Relaxed structures from a DFT study of interstitial Co in GeSi3 (P-4m2)

They can include metastable forms and reference structures, such as a clean host or a free molecule. Learned potentials proposed many of the starting structures, and made any amorphous part.

A periodic cell (CoGe12Si36, atomic moments summing to 0.9 μB), relaxed in r2SCAN:
49
Lattice="-3.8855 -7.7711 -5.4926 3.8855 -7.7711 5.4926 -7.7711 3.8855 5.4926" pbc="T T T"
Si -1.971 -9.735 -2.739
Si -5.84 -5.852 -2.748
Si -1.948 -5.862 -2.721
Si -1.952 -11.686 -1.421
Si -5.874 -7.805 -1.418
Si -1.95 -7.804 -1.369
Si -5.843 -3.931 -1.392
Si -1.943 -3.916 -1.395
Ge -0.022 -11.685 0.001
Ge -3.933 -7.801 -0.022
Ge -0.002 -7.801 0.031
Ge -7.78 -3.903 0.017
Ge -3.899 -3.916 -0.016
Ge -0.008 -3.918 0.019
Ge -0.007 -0.026 0.016
Si -0.002 -13.63 1.414
Si 0.016 -9.748 1.417
Si 0.001 -5.856 1.422
Si -7.803 -5.845 1.405
Si -7.766 -1.992 1.447
Si -3.909 -1.981 1.403
Si -0.023 -1.972 1.409
Si -3.856 -9.805 1.452
Si -3.861 -5.791 1.453
Co -4.658 -7.788 2.254
Si -5.852 -9.758 2.725
Si -5.86 -5.838 2.73
Si -1.972 -1.979 2.74
Si -1.915 -9.764 2.77
Si 1.952 -9.741 2.766
Si 1.938 -5.868 2.755
Si -1.927 -5.845 2.778
Si -5.828 -1.99 2.78
Si -5.828 -11.657 4.11
Si -1.98 -7.807 4.095
Si 1.931 -7.802 4.108
Si -5.83 -3.942 4.116
Si -1.959 -3.901 4.102
Si -5.838 -0.03 4.102
Si -5.807 -7.805 4.169
Ge -0.025 -7.795 5.503
Ge -3.894 -3.927 5.514
Ge -0.01 -3.908 5.475
Ge -3.908 -0.029 5.516
Ge -3.879 -7.803 5.569
Si -3.868 -5.844 6.937
Si -0.012 -5.845 6.904
Si -3.908 -1.984 6.896
Si -1.934 -5.84 8.274

A periodic cell (CoGe24Si72, atomic moments summing to 1.1 μB), relaxed in r2SCAN:
97
Lattice="7.7711 0 -10.9852 3.8855 11.6566 -5.4926 7.7711 3.8855 10.9852" pbc="T T T"
Si 9.717 7.777 -12.397
Si 9.717 11.646 -12.397
Si 13.603 11.657 -12.385
Ge 7.774 3.89 -10.977
Ge 7.792 7.773 -10.977
Ge 11.654 7.773 -10.988
Ge 7.794 11.656 -10.972
Ge 11.657 11.653 -10.986
Si 7.776 1.946 -9.575
Si 7.771 5.836 -9.569
Si 11.654 5.834 -9.582
Si 11.673 9.716 -9.579
Si 15.532 13.608 -9.577
Si 7.834 9.716 -9.538
Si 5.83 1.939 -8.238
Si 9.719 1.941 -8.237
Si 5.833 5.825 -8.231
Si 9.718 5.828 -8.234
Si 9.753 9.711 -8.213
Si 13.617 9.707 -8.241
Si 13.59 13.594 -8.24
Si 5.83 3.883 -6.889
Si 9.716 3.887 -6.89
Si 5.832 7.781 -6.908
Si 9.723 7.767 -6.877
Si 13.606 7.77 -6.89
Si 5.83 11.642 -6.909
Si 9.719 11.662 -6.881
Si 13.601 11.653 -6.896
Ge 3.889 3.885 -5.486
Ge 7.773 3.884 -5.489
Ge 11.663 3.888 -5.493
Ge 3.896 7.773 -5.5
Ge 7.768 7.77 -5.496
Ge 11.669 7.774 -5.483
Ge 7.766 11.653 -5.498
Ge 11.665 11.655 -5.488
Ge 15.539 11.652 -5.49
Si 3.88 1.947 -4.077
Si 7.763 1.943 -4.087
Si 3.891 5.837 -4.087
Si 7.773 5.834 -4.087
Si 11.667 5.833 -4.085
Si 3.892 9.718 -4.092
Si 7.771 9.716 -4.089
Si 11.661 9.722 -4.075
Si 15.54 9.718 -4.076
Si 11.659 13.607 -4.096
Si 15.546 13.603 -4.095
Si 9.717 13.596 -2.76
Si 13.602 13.597 -2.76
Si 17.488 13.594 -2.76
Si 1.942 1.936 -2.739
Si 5.827 1.94 -2.741
Si 1.947 5.823 -2.747
Si 5.831 5.827 -2.745
Si 9.72 5.826 -2.749
Si 13.604 5.827 -2.74
Si 5.831 9.71 -2.745
Si 9.712 9.71 -2.746
Si 13.601 9.715 -2.725
Si 1.941 3.886 -1.398
Si 5.828 3.89 -1.398
Si 9.714 3.887 -1.404
Si 13.601 3.894 -1.387
Si 5.832 7.771 -1.395
Si 9.716 7.771 -1.399
Si 13.601 7.77 -1.388
Si 9.713 11.665 -1.411
Si 13.603 11.684 -1.394
Ge 0.012 0.002 -0.003
Ge 3.885 3.886 -0.001
Ge 7.773 3.89 -0.003
Ge 11.652 3.889 0.003
Ge 7.778 7.768 0.006
Ge 11.653 7.772 0.008
Ge 7.777 11.66 0.003
Ge 11.642 11.656 0.008
Co 13.632 13.618 0.236
Si 3.885 1.944 1.4
Si 7.774 5.828 1.414
Si 11.651 5.83 1.418
Si 7.787 9.719 1.405
Si 11.668 9.718 1.415
Si 11.602 13.605 1.436
Si 5.826 5.829 2.744
Si 9.724 9.712 2.749
Si 13.602 13.593 2.717
Si 9.712 5.817 2.768
Si 9.684 13.6 2.771
Si 5.825 3.88 4.077
Si 9.716 3.86 4.101
Si 9.719 7.773 4.1
Si 9.715 11.653 4.102
Ge 7.75 3.887 5.498
Ge 7.775 7.772 5.498
Si 7.776 5.833 6.906

A periodic cell (CoGe12Si36, charge +1, net moment 2 μB), relaxed in HSE06:
49
Lattice="-3.8855 -7.7711 -5.4926 3.8855 -7.7711 5.4926 -7.7711 3.8855 5.4926" pbc="T T T"
Si -1.942 -9.718 -2.734
Si -5.871 -5.829 -2.716
Si -1.942 -5.827 -2.731
Si -1.951 -11.669 -1.413
Si -5.828 -7.781 -1.396
Si -1.944 -7.78 -1.405
Si -5.818 -3.871 -1.41
Si -1.944 -3.875 -1.406
Ge -3.887 -11.652 0.001
Ge -0.018 -11.639 0.002
Ge -7.767 -7.773 0.009
Ge -3.885 -7.773 0.003
Ge -0.003 -7.768 0.001
Ge -7.753 -3.901 0.003
Ge -3.884 -3.884 0.002
Ge -0.004 -3.886 0.003
Ge -0.021 -0.017 0.006
Si -0.049 -13.6 1.43
Si -3.872 -9.714 1.398
Si 0.014 -9.706 1.402
Si -7.786 -5.836 1.406
Si -3.877 -5.83 1.389
Si -0.012 -5.829 1.395
Si 0.01 -1.952 1.409
Si -7.721 -1.944 1.434
Si -3.867 -1.944 1.395
Si -5.824 -9.713 2.735
Si -1.933 -9.713 2.737
Si -5.825 -5.794 2.721
Si -1.947 -5.827 2.749
Si 1.933 -5.827 2.735
Si 1.942 -9.707 2.757
Si -5.782 -1.943 2.776
Si -1.935 -1.943 2.75
Si -5.829 -11.694 4.059
Si -1.93 -7.778 4.073
Si 1.934 -7.757 4.077
Si -5.828 -7.731 4.058
Si -5.825 -3.889 4.104
Si -1.941 -3.887 4.087
Si -5.826 0.002 4.104
Co -5.821 -9.715 5.523
Ge -3.863 -7.76 5.491
Ge 0.001 -7.775 5.497
Ge -3.877 -3.883 5.498
Si -3.903 -5.824 6.893
Si -0.006 -5.827 6.877
Si -3.894 -1.944 6.896
Si -1.948 -5.861 8.217

A periodic cell (CoGe12Si36, net moment 1 μB), relaxed in HSE06:
49
Lattice="-3.8855 -7.7711 -5.4926 3.8855 -7.7711 5.4926 -7.7711 3.8855 5.4926" pbc="T T T"
Si -1.943 -9.713 -2.739
Si -5.851 -5.832 -2.734
Si -1.946 -11.661 -1.408
Si -5.831 -7.777 -1.399
Si -1.944 -7.766 -1.411
Si -5.823 -3.878 -1.413
Si -1.94 -3.888 -1.412
Ge -0.01 -11.649 0.004
Ge -7.772 -7.775 0.011
Ge -3.882 -7.773 0
Ge -0.002 -7.767 -0.001
Ge -7.752 -3.899 0.007
Ge -3.882 -3.887 -0.005
Ge -0.003 -3.883 0.004
Ge -0.006 -0.007 0.007
Si -0.029 -13.602 1.417
Si -3.888 -9.713 1.396
Si 0.002 -9.71 1.398
Si -7.776 -5.835 1.409
Si -3.882 -5.83 1.393
Si 0.003 -5.827 1.396
Si -7.748 -1.944 1.417
Si -3.878 -1.943 1.388
Si 0.003 -1.944 1.407
Si -1.944 -9.712 2.737
Si 1.937 -9.714 2.75
Si -5.822 -5.814 2.746
Si -1.94 -5.826 2.744
Si -9.715 -1.942 2.731
Si -1.945 -1.946 2.748
Si -5.825 -9.708 2.757
Si -5.805 -1.939 2.759
Si -5.82 -11.657 4.075
Si -5.827 -7.76 4.068
Si -1.94 -7.774 4.075
Si 1.947 -7.768 4.081
Si -5.824 -3.883 4.097
Si -1.945 -3.89 4.089
Si -5.827 0.003 4.097
Co -5.819 -9.712 5.546
Ge -3.872 -7.768 5.493
Ge 0.001 -7.771 5.49
Ge -3.883 -3.894 5.5
Ge -0.002 -3.886 5.495
Si -3.892 -5.834 6.9
Si -0.01 -5.83 6.886
Si -3.883 -1.951 6.895
Si -1.947 -5.832 8.242
Si -5.827 -1.942 8.237

A periodic cell (CoGe12Si36, charge -1), relaxed in HSE06:
49
Lattice="-3.8855 -7.7711 -5.4926 3.8855 -7.7711 5.4926 -7.7711 3.8855 5.4926" pbc="T T T"
Si -1.93 -9.712 -2.724
Si -1.987 -5.865 -2.743
Si -5.84 -5.84 -2.745
Si -1.938 -11.669 -1.397
Si -5.832 -7.78 -1.4
Si -1.929 -7.759 -1.402
Si -5.843 -3.896 -1.403
Si -1.922 -3.893 -1.37
Ge 0.015 -11.671 0.023
Ge -3.879 -7.781 0
Ge -0.002 -7.768 0.002
Ge -7.789 -3.858 0.008
Ge -3.884 -3.899 -0.015
Ge 0.01 -3.892 0.037
Ge -0.001 -0.028 0.003
Si -0.022 -13.633 1.397
Si -3.91 -9.725 1.4
Si -0.032 -9.708 1.397
Si -7.782 -5.824 1.383
Si -3.894 -5.836 1.395
Si 0.014 -5.839 1.413
Si -3.877 -1.964 1.404
Si 0.019 -1.951 1.427
Si -7.762 -1.936 1.415
Si -5.861 -9.736 2.732
Si -1.967 -9.724 2.744
Si -5.845 -5.835 2.735
Si -1.94 -5.834 2.747
Si -5.822 -1.961 2.749
Si 1.879 -9.707 2.764
Si 1.944 -5.851 2.766
Si -1.937 -1.954 2.757
Si -5.829 -11.665 4.089
Si -5.842 -7.786 4.058
Si -1.91 -7.779 4.083
Si 1.958 -7.805 4.093
Si -5.832 -3.902 4.088
Si -1.96 -3.9 4.103
Si -5.843 -0.01 4.083
Ge -3.866 -7.785 5.407
Ge 0.02 -7.783 5.51
Ge -3.914 -3.947 5.512
Ge -0.006 -3.899 5.499
Ge -3.897 -0.013 5.494
Si -3.895 -5.865 6.927
Si -0.01 -5.837 6.903
Si -3.909 -1.974 6.875
Co -5.08 -7.791 7.46
Si -1.947 -5.83 8.243

A periodic cell (CoGe12Si36, charge -3), relaxed in HSE06:
49
Lattice="-3.8855 -7.7711 -5.4926 3.8855 -7.7711 5.4926 -7.7711 3.8855 5.4926" pbc="T T T"
Si -5.794 -5.869 -2.753
Si -1.984 -5.827 -2.725
Co -3.881 -7.221 -2.421
Si -5.838 -7.852 -1.452
Si -1.914 -11.698 -1.415
Si -1.92 -7.812 -1.427
Si -5.851 -3.928 -1.431
Si -1.891 -3.907 -1.395
Ge -7.735 -7.774 0
Ge -3.885 -7.781 -0.001
Ge -0.027 -7.719 0.026
Ge -7.801 -3.902 -0.017
Ge -3.882 -3.934 -0.028
Ge 0.032 -3.713 0.09
Si -0.003 -13.621 1.311
Si -3.88 -9.728 1.354
Si -0.003 -9.682 1.388
Si -3.889 -5.862 1.405
Si -7.771 -5.841 1.392
Si -0.004 -5.763 1.378
Si -7.831 -1.983 1.421
Si -3.915 -2.011 1.392
Si -0.005 -1.647 1.576
Si -5.806 -9.713 2.709
Si -1.949 -9.736 2.738
Si -1.934 -5.877 2.742
Si -5.823 -5.836 2.741
Si 1.93 -5.85 2.739
Si -5.852 -1.93 2.742
Si -9.673 -5.859 2.779
Si -1.993 -2.017 2.761
Si -5.833 -11.681 4.001
Si 1.923 -7.815 4.017
Si -5.792 -7.784 4.066
Si -1.921 -7.812 4.075
Si -5.866 -3.883 4.08
Si -1.97 -3.948 4.07
Si -5.828 -0.004 4.1
Ge -3.859 -7.808 5.508
Ge 0.024 -7.828 5.493
Ge -7.733 -7.747 5.501
Ge -3.909 -3.91 5.494
Ge 0.004 -3.934 5.474
Si 0.043 -5.886 6.879
Si -3.886 -5.849 6.894
Si -3.897 -1.961 6.89
Si -5.834 -5.888 8.222
Si -1.909 -5.875 8.203
Ge -3.887 -3.855 10.871

A periodic cell (CoGe12Si36, charge -2, net moment 1 μB), relaxed in HSE06:
49
Lattice="-3.8855 -7.7711 -5.4926 3.8855 -7.7711 5.4926 -7.7711 3.8855 5.4926" pbc="T T T"
Si -5.796 -5.832 -2.737
Si -1.974 -5.822 -2.721
Co -3.882 -7.135 -2.372
Si -1.927 -11.689 -1.417
Si -5.823 -7.82 -1.438
Si -1.943 -7.808 -1.426
Si -5.852 -3.898 -1.419
Si -1.922 -3.892 -1.412
Ge -7.737 -7.778 -0.009
Ge -3.883 -7.773 0.026
Ge -0.026 -7.753 0.008
Ge -7.792 -3.898 -0.001
Ge -3.889 -3.917 -0.02
Si 0 -13.625 1.325
Si -3.882 -9.734 1.368
Si -0.007 -9.706 1.392
Si -7.767 -5.845 1.392
Si -3.886 -5.843 1.41
Si -0.002 -5.811 1.388
Si -7.824 -1.974 1.419
Si -3.899 -1.986 1.39
Si 0.005 -1.864 1.438
Si -5.817 -9.726 2.723
Si -1.951 -9.721 2.743
Si -5.825 -5.833 2.745
Si -1.938 -5.848 2.75
Si -1.959 -1.98 2.744
Si -5.846 -1.945 2.738
Si -9.693 -5.856 2.756
Si -5.829 -11.684 4.038
Si 1.932 -7.802 4.042
Si -5.808 -7.785 4.067
Si -1.933 -7.791 4.077
Si -5.855 -3.889 4.082
Si -1.949 -3.915 4.076
Si -5.816 -0.011 4.081
Ge -7.749 -7.766 5.493
Ge -3.874 -7.804 5.498
Ge 0.014 -7.809 5.488
Ge -3.898 -3.905 5.485
Ge 0.007 -3.929 5.484
Ge -7.754 0.052 5.513
Si 0.047 -5.875 6.889
Si -3.883 -5.849 6.884
Si -3.887 -1.961 6.881
Si -5.832 -5.856 8.223
Si -1.916 -5.861 8.208
Si -5.831 -1.961 8.229
Ge -3.889 -3.887 10.922

A periodic cell (CoGe12Si36, net moment 3 μB), relaxed in HSE06:
49
Lattice="-3.8855 -7.7711 -5.4926 3.8855 -7.7711 5.4926 -7.7711 3.8855 5.4926" pbc="T T T"
Si -1.942 -9.719 -2.735
Si -5.863 -5.832 -2.717
Si -1.944 -5.83 -2.731
Si -1.951 -11.667 -1.414
Si -5.834 -7.785 -1.395
Si -1.946 -7.774 -1.406
Si -5.82 -3.871 -1.418
Si -1.945 -3.879 -1.408
Ge -3.886 -11.653 0.009
Ge -0.015 -11.639 0.002
Ge -7.769 -7.769 0.019
Ge -3.887 -7.77 0.006
Ge -0.002 -7.768 -0.001
Ge -7.753 -3.899 0.004
Ge -3.884 -3.883 -0.003
Ge -0.001 -3.888 0.002
Ge -0.015 -0.028 0
Si -0.043 -13.603 1.419
Si -3.891 -9.713 1.401
Si 0.012 -9.704 1.404
Si -7.775 -5.829 1.41
Si -3.874 -5.823 1.384
Si -0.008 -5.831 1.389
Si 0.004 -1.957 1.407
Si -7.729 -1.944 1.426
Si -3.877 -1.941 1.396
Si -1.942 -9.712 2.736
Si -5.814 -5.777 2.73
Si -1.944 -5.825 2.747
Si 1.936 -5.825 2.737
Si -5.832 -9.713 2.757
Si 1.949 -9.709 2.757
Si -5.793 -1.941 2.781
Si -1.942 -1.947 2.756
Si -5.824 -11.692 4.056
Si -1.934 -7.774 4.068
Si 1.936 -7.762 4.074
Si -5.829 -7.733 4.057
Si -5.823 -3.882 4.098
Si -1.941 -3.887 4.092
Si -5.821 -0.002 4.099
Co -5.823 -9.713 5.526
Ge -3.865 -7.753 5.49
Ge 0 -7.774 5.489
Ge -3.878 -3.889 5.503
Si -3.893 -5.829 6.889
Si -0.004 -5.834 6.878
Si -3.889 -1.942 6.897
Si -1.944 -5.876 8.224

A periodic cell (CoGe12Si36, charge +1, net moment 2 μB), relaxed in DD-RSH-CAM:
49
Lattice="-3.8855 -7.7711 -5.4926 3.8855 -7.7711 5.4926 -7.7711 3.8855 5.4926" pbc="T T T"
Si -1.944 -9.717 -2.736
Si -5.877 -5.83 -2.711
Si -1.943 -5.827 -2.723
Si -1.954 -11.667 -1.42
Si -5.828 -7.783 -1.4
Si -1.943 -7.782 -1.406
Si -5.815 -3.871 -1.415
Si -1.943 -3.873 -1.408
Ge -3.888 -11.652 0
Ge -0.024 -11.636 0.001
Ge -7.767 -7.774 0.009
Ge -3.885 -7.772 0.003
Ge -0.002 -7.768 0.003
Ge -7.747 -3.905 0.004
Ge -3.882 -3.885 0.003
Ge -0.004 -3.887 0.005
Ge -0.026 -0.021 0.004
Si -0.056 -13.601 1.44
Si -3.871 -9.714 1.4
Si 0.01 -9.704 1.408
Si -7.786 -5.838 1.41
Si -3.875 -5.83 1.394
Si -0.011 -5.829 1.401
Si 0.008 -1.953 1.413
Si -7.715 -1.944 1.445
Si -3.866 -1.944 1.399
Si -5.825 -9.712 2.728
Si -1.935 -9.713 2.738
Si -5.824 -5.788 2.717
Si -1.946 -5.826 2.749
Si 1.933 -5.827 2.737
Si 1.94 -9.708 2.755
Si -5.776 -1.944 2.78
Si -1.935 -1.944 2.751
Si -5.828 -11.7 4.049
Si -5.828 -7.724 4.048
Si -1.928 -7.776 4.067
Si 1.932 -7.759 4.07
Si -5.824 -3.888 4.101
Si -1.941 -3.887 4.082
Si -5.826 0.001 4.101
Co -5.821 -9.715 5.522
Ge -3.858 -7.756 5.491
Ge 0.001 -7.775 5.496
Ge -3.876 -3.883 5.497
Si -3.903 -5.822 6.898
Si -0.006 -5.827 6.88
Si -3.897 -1.944 6.899
Si -1.947 -5.867 8.213

A periodic cell (CoGe12Si36, charge -1), relaxed in DD-RSH-CAM:
49
Lattice="-3.8855 -7.7711 -5.4926 3.8855 -7.7711 5.4926 -7.7711 3.8855 5.4926" pbc="T T T"
Si -5.843 -5.841 -2.747
Si -1.997 -5.848 -2.742
Si -1.953 -11.668 -1.408
Si -5.828 -7.782 -1.407
Si -1.928 -7.75 -1.426
Si -5.858 -3.894 -1.415
Si -1.937 -3.893 -1.36
Ge -0.008 -11.664 0.008
Ge -3.873 -7.783 -0.007
Ge -0.008 -7.765 -0.008
Ge -7.798 -3.853 0.017
Ge -3.902 -3.895 -0.016
Ge 0.005 -3.889 0.038
Ge -0.008 -0.022 0.001
Si -0.033 -13.625 1.394
Si -3.914 -9.725 1.4
Si -0.043 -9.7 1.388
Si -7.779 -5.825 1.386
Si -3.894 -5.838 1.392
Si 0.008 -5.84 1.415
Si -7.755 -1.954 1.445
Si -3.875 -1.961 1.407
Si 0.017 -1.946 1.426
Si -5.862 -9.733 2.73
Si -1.972 -9.72 2.743
Si 1.887 -9.715 2.73
Si -5.845 -5.843 2.731
Si -1.948 -5.84 2.748
Si 1.939 -5.853 2.765
Si -9.7 -5.828 2.762
Si -5.806 -1.973 2.761
Si -1.934 -1.956 2.755
Si -5.833 -11.661 4.085
Si -5.851 -7.788 4.053
Si -1.927 -7.78 4.092
Si 1.954 -7.818 4.073
Si -5.827 -3.916 4.088
Si -1.967 -3.902 4.091
Si -5.839 -0.016 4.086
Ge -3.887 -7.786 5.424
Ge 0.018 -7.785 5.504
Ge -3.908 -3.944 5.513
Ge -0.017 -3.897 5.495
Ge -3.891 -0.015 5.495
Si -3.874 -5.848 6.932
Si -0.009 -5.836 6.9
Si -3.911 -1.975 6.882
Co -4.933 -7.791 7.544
Si -1.933 -5.832 8.253

A periodic cell (CoGe12Si36, charge -3), relaxed in DD-RSH-CAM:
49
Lattice="-3.8855 -7.7711 -5.4926 3.8855 -7.7711 5.4926 -7.7711 3.8855 5.4926" pbc="T T T"
Si -5.788 -5.861 -2.748
Si -1.988 -5.827 -2.723
Co -3.883 -7.231 -2.434
Si -1.914 -11.701 -1.418
Si -5.848 -7.852 -1.449
Si -1.918 -7.815 -1.431
Si -5.847 -3.916 -1.439
Si -1.893 -3.905 -1.394
Ge -7.742 -7.775 0.009
Ge -3.883 -7.794 -0.004
Ge -0.025 -7.709 0.027
Ge -7.801 -3.904 -0.021
Ge -3.882 -3.933 -0.024
Ge 0.034 -3.711 0.085
Si -0.002 -13.61 1.303
Si -3.888 -9.736 1.36
Si -0.001 -9.671 1.395
Si -3.889 -5.87 1.4
Si -7.767 -5.834 1.397
Si -0.003 -5.755 1.386
Si -7.838 -1.985 1.418
Si -3.912 -2.008 1.399
Si -0.007 -1.659 1.575
Si -5.812 -9.712 2.714
Si -1.952 -9.727 2.734
Si -1.938 -5.882 2.738
Si 1.932 -5.852 2.744
Si -5.818 -5.838 2.741
Si -5.858 -1.931 2.74
Si -9.672 -5.864 2.779
Si -1.991 -2.026 2.774
Si -5.834 -11.679 3.997
Si 1.923 -7.818 4.016
Si -5.786 -7.783 4.065
Si -1.92 -7.809 4.068
Si -1.972 -3.958 4.07
Si -5.866 -3.882 4.072
Si -5.826 -0.005 4.09
Ge -3.853 -7.805 5.511
Ge 0.022 -7.827 5.494
Ge -7.729 -7.733 5.499
Ge -3.912 -3.914 5.494
Ge 0.004 -3.938 5.475
Si 0.048 -5.886 6.882
Si -3.882 -5.849 6.902
Si -3.897 -1.969 6.893
Si -5.833 -5.889 8.225
Si -1.904 -5.874 8.205
Ge -3.886 -3.855 10.87

A periodic cell (CoGe12Si36, charge -2, net moment 3 μB), relaxed in DD-RSH-CAM:
49
Lattice="-3.8855 -7.7711 -5.4926 3.8855 -7.7711 5.4926 -7.7711 3.8855 5.4926" pbc="T T T"
Co -3.913 -7.753 -2.772
Si -1.95 -9.71 -2.737
Si -5.828 -5.834 -2.739
Si -1.953 -3.899 -1.453
Si -1.943 -11.65 -1.418
Si -5.908 -7.776 -1.389
Si -1.895 -7.77 -1.377
Si -5.823 -3.89 -1.414
Ge -3.877 -11.656 0.008
Ge -3.897 -7.766 0.035
Ge -7.772 -3.886 -0.001
Ge -3.868 -3.89 0.002
Ge -7.811 -7.783 0.091
Si -0.009 -1.986 1.349
Si -0.013 -13.542 1.357
Si -3.886 -9.715 1.411
Si 0 -9.72 1.409
Si -7.788 -5.808 1.418
Si -3.894 -5.814 1.418
Si 0.004 -5.824 1.412
Si -3.894 -1.958 1.404
Si -7.769 -1.945 1.396
Si -5.82 -9.71 2.746
Si -5.827 -5.816 2.741
Si -1.947 -1.952 2.744
Si -9.709 -1.943 2.737
Si -1.938 -9.713 2.756
Si -1.939 -5.827 2.755
Si 1.935 -5.83 2.773
Si -5.824 -1.95 2.752
Si -5.82 -11.657 4.046
Si -5.799 -7.758 4.033
Si -1.929 -7.774 4.077
Si 1.926 -7.783 4.063
Si -5.817 -3.886 4.08
Si -1.94 -3.886 4.069
Si -5.806 -0.009 4.068
Ge -7.767 -0.052 5.448
Ge -3.877 -7.773 5.491
Ge 0.012 -7.78 5.514
Ge -7.735 -7.717 5.452
Ge -7.725 -3.883 5.544
Ge -3.875 -3.891 5.511
Si -3.883 -5.837 6.899
Si 0.004 -5.835 6.891
Si -3.904 -1.974 6.936
Si -5.82 -5.844 8.234
Si -1.931 -5.835 8.242
Ge -3.879 -3.877 10.939

A periodic cell (CoGe12Si36, net moment 3 μB), relaxed in DD-RSH-CAM:
49
Lattice="-3.8855 -7.7711 -5.4926 3.8855 -7.7711 5.4926 -7.7711 3.8855 5.4926" pbc="T T T"
Si -1.943 -9.718 -2.736
Si -5.868 -5.832 -2.712
Si -1.945 -5.83 -2.721
Si -1.953 -11.665 -1.421
Si -5.833 -7.787 -1.4
Si -1.946 -7.777 -1.408
Si -5.818 -3.87 -1.423
Si -1.944 -3.878 -1.41
Ge -3.886 -11.653 0.008
Ge -0.021 -11.636 0.002
Ge -7.768 -7.77 0.019
Ge -3.888 -7.769 0.006
Ge -0.002 -7.766 0.001
Ge -7.747 -3.903 0.005
Ge -3.884 -3.885 -0.001
Ge -0.001 -3.889 0.004
Ge -0.019 -0.03 0
Si -0.049 -13.603 1.429
Si -3.89 -9.713 1.402
Si 0.01 -9.702 1.408
Si -7.776 -5.831 1.414
Si -3.871 -5.824 1.389
Si -0.007 -5.831 1.396
Si 0.002 -1.958 1.411
Si -7.723 -1.944 1.438
Si -3.876 -1.941 1.399
Si -5.833 -9.711 2.75
Si -1.944 -9.711 2.736
Si -5.813 -5.772 2.727
Si -1.942 -5.824 2.748
Si 1.936 -5.825 2.739
Si 1.948 -9.709 2.756
Si -5.787 -1.942 2.785
Si -1.943 -1.948 2.756
Si -5.824 -11.698 4.045
Si -5.83 -7.726 4.046
Si -1.931 -7.773 4.061
Si 1.934 -7.763 4.068
Si -5.823 -3.882 4.096
Si -1.94 -3.887 4.086
Si -5.822 -0.003 4.096
Co -5.823 -9.713 5.525
Ge -3.86 -7.751 5.489
Ge 0 -7.774 5.49
Ge -3.876 -3.888 5.502
Si -3.894 -5.827 6.894
Si -0.002 -5.834 6.881
Si -3.892 -1.943 6.899
Si -1.942 -5.881 8.221
